Relaxed structures: P3121 Te(10-10) on R-3m CuCrO2(1-102)

2 cells of Te(10-10) on 3 of CuCrO2(1-102), with [0001] along [1-10-1]; the film is strained by +0.2% and −0.3% in the plane and +0.3% along its normal. The learned potential PET-MAD placed the film on the substrate, for up to three pairs of terminations. DFT then relaxed up to 6 Å on each side of the interface, with the rest of the substrate held and the rest of the film rigid, and the same atoms of each slab alone.

The interface (Cr24Cu24O48Te36), relaxed in r2SCAN+rVV10:
132
Lattice="0 5.962 0 -8.9077 0 0 0 0 56" pbc="T T F"
O -8.906 3.904 7.167
O -5.936 3.904 7.167
O -2.967 3.904 7.167
Cu -8.906 5.671 7.737
Cu -5.937 5.671 7.737
Cu -2.968 5.671 7.737
Cr -7.422 2.896 7.755
Cr -4.452 2.896 7.755
Cr -1.483 2.896 7.755
O -5.94 1.534 8.131
O -2.97 1.534 8.131
O -0.001 1.534 8.131
O -7.423 3.154 9.672
O -4.453 3.154 9.672
O -1.484 3.154 9.672
Cr -5.939 1.928 10.113
Cr -2.97 1.928 10.113
Cr -0.001 1.928 10.113
Cu -7.422 4.929 10.166
Cu -4.453 4.929 10.166
Cu -1.483 4.929 10.166
O -7.424 0.74 10.647
O -4.455 0.74 10.647
O -1.486 0.74 10.647
O -5.939 2.414 12.058
O -2.969 2.414 12.058
O 0 2.414 12.058
Cr -7.423 1.199 12.572
Cr -4.454 1.199 12.572
Cr -1.485 1.199 12.572
Cu -5.939 4.18 12.572
Cu -2.969 4.18 12.572
Cu 0 4.18 12.572
O -5.939 5.946 13.087
O -2.969 5.946 13.087
O 0 5.946 13.087
O -7.423 1.718 14.489
O -4.454 1.718 14.489
O -1.485 1.718 14.489
Cr -5.939 0.502 15.004
Cr -2.969 0.502 15.004
Cr 0 0.502 15.004
Cu -7.423 3.484 15.004
Cu -4.454 3.484 15.004
Cu -1.485 3.484 15.004
O -7.423 5.25 15.519
O -4.454 5.25 15.519
O -1.485 5.25 15.519
O -5.939 1.021 16.921
O -2.969 1.021 16.921
O 0 1.021 16.921
Cu -5.939 2.787 17.436
Cu -2.969 2.787 17.436
Cu 0 2.787 17.436
Cr -7.423 5.768 17.436
Cr -4.454 5.768 17.436
Cr -1.485 5.768 17.436
O -5.939 4.553 17.95
O -2.969 4.553 17.95
O 0 4.553 17.95
O -7.423 0.324 19.353
O -4.454 0.324 19.353
O -1.485 0.324 19.353
Cu -7.423 2.09 19.868
Cu -4.454 2.09 19.868
Cu -1.485 2.09 19.868
Cr -5.939 5.071 19.868
Cr -2.969 5.071 19.868
Cr 0 5.071 19.868
O -7.425 3.856 20.377
O -4.45 3.856 20.379
O -1.485 3.857 20.394
O -5.935 5.545 21.789
O -2.968 5.558 21.798
O 0 5.556 21.797
Cu -5.938 1.34 22.297
Cu -2.956 1.352 22.334
Cu -0.009 1.351 22.329
Cr -7.426 4.343 22.304
Cr -4.445 4.343 22.307
Cr -1.485 4.352 22.332
O -5.934 3.114 22.762
O -2.962 3.124 22.829
O -0.005 3.127 22.81
O -7.395 4.784 24.227
O -4.467 4.784 24.226
O -1.484 4.814 24.27
Cu -7.422 0.617 24.635
Cr -5.94 3.448 24.649
Cu -4.455 0.61 24.691
Cu -1.471 0.656 24.682
Cr -8.894 3.514 24.718
Cr -2.965 3.515 24.745
O -7.417 2.36 25.144
O -4.464 2.359 25.192
O -1.468 2.401 25.217
Te -3.9 4.777 27.268
Te -8.579 4.83 27.389
Te -2.23 0.84 28.331
Te -6.704 0.868 28.267
Te -4.066 2.751 29.312
Te -8.485 2.765 29.354
Te -6.303 4.824 31.17
Te -1.852 4.811 31.167
Te -4.546 0.844 32.198
Te -0.092 0.844 32.198
Te -6.295 2.837 33.226
Te -1.841 2.837 33.226
Te -8.536 4.818 35.053
Te -4.082 4.818 35.053
Te -6.773 0.844 36.078
Te -2.319 0.844 36.078
Te -8.522 2.837 37.107
Te -4.068 2.837 37.107
Te -6.309 4.818 38.934
Te -1.855 4.818 38.934
Te -4.546 0.844 39.959
Te -0.092 0.844 39.959
Te -6.295 2.837 40.987
Te -1.841 2.837 40.987
Te -8.536 4.818 42.815
Te -4.082 4.818 42.815
Te -6.773 0.844 43.84
Te -2.319 0.844 43.84
Te -8.52 2.849 44.854
Te -4.066 2.849 44.854
Te -6.295 4.91 46.752
Te -1.842 4.91 46.752
Te -4.545 0.929 47.858
Te -0.091 0.929 47.858
Te -6.23 2.943 48.772
Te -1.776 2.943 48.772

The strained slab of P3121 Te(10-10) alone (Te36), relaxed in r2SCAN+rVV10:
36
Lattice="0 5.962 0 -8.9077 0 0 0 0 34.56" pbc="T T F"
Te -8.453 4.751 6.571
Te -3.999 4.751 6.571
Te -6.754 0.803 7.513
Te -2.3 0.803 7.513
Te -8.516 2.788 8.571
Te -4.063 2.788 8.571
Te -6.299 4.834 10.439
Te -1.845 4.834 10.439
Te -4.551 0.872 11.457
Te -0.097 0.872 11.457
Te -6.299 2.864 12.486
Te -1.845 2.864 12.486
Te -8.54 4.846 14.313
Te -4.086 4.846 14.313
Te -6.778 0.872 15.338
Te -2.324 0.872 15.338
Te -8.526 2.864 16.366
Te -4.072 2.864 16.366
Te -6.313 4.846 18.194
Te -1.859 4.846 18.194
Te -4.551 0.872 19.219
Te -0.097 0.872 19.219
Te -6.299 2.864 20.247
Te -1.845 2.864 20.247
Te -8.54 4.846 22.074
Te -4.086 4.846 22.074
Te -6.778 0.872 23.099
Te -2.324 0.872 23.099
Te -8.524 2.877 24.114
Te -4.07 2.877 24.114
Te -6.3 4.937 26.012
Te -1.846 4.937 26.012
Te -4.549 0.956 27.117
Te -0.096 0.956 27.117
Te -6.234 2.971 28.032
Te -1.78 2.971 28.032
